Relaxed surfaces of AlGaSb2Zn2Se2 (P21)

Miller indices refer to the conventional cell with roughly a = 8.3 Å, b = 6.9 Å, c = 7.2 Å, beta = 90.1°. A slab's termination, or an adsorbate's site, needn't be the most stable one. Unless it was free, the lattice is the bulk crystal's, which may come from another functional.

A (100) slab (4 Al, 4 Ga, 8 Sb, 8 Se and 8 Zn atoms), relaxed in r2SCAN+rVV10:
32
Lattice="6.8582 0 0 0 7.1844 0 0 0 29.0146" pbc="T T F"
Se 2.717 0.616 7.078
Se 6.156 3.036 7.104
Zn 0.434 1.014 7.732
Zn 3.879 2.629 7.727
Ga 6.832 4.089 9.218
Al 3.377 6.759 9.155
Sb 2.59 4.247 9.251
Sb 6.011 6.576 9.254
Al 6.806 0.496 11.525
Sb 2.586 0.631 11.457
Sb 6.025 3.017 11.477
Ga 3.406 3.123 11.479
Zn 0.194 4.277 13.494
Zn 3.612 6.552 13.469
Se 2.692 4.246 13.575
Se 6.117 6.593 13.597
Se 2.688 0.665 15.418
Se 6.121 3.012 15.44
Zn 0.183 0.707 15.546
Zn 3.623 2.981 15.52
Ga 6.835 4.136 17.535
Sb 2.596 4.241 17.537
Al 3.377 6.763 17.49
Sb 6.015 6.627 17.558
Sb 2.582 0.682 19.76
Sb 6.019 3.011 19.764
Ga 3.403 3.169 19.796
Al 6.806 0.499 19.859
Zn 0.45 4.629 21.288
Zn 3.863 6.245 21.282
Se 2.727 4.222 21.911
Se 6.146 6.643 21.936
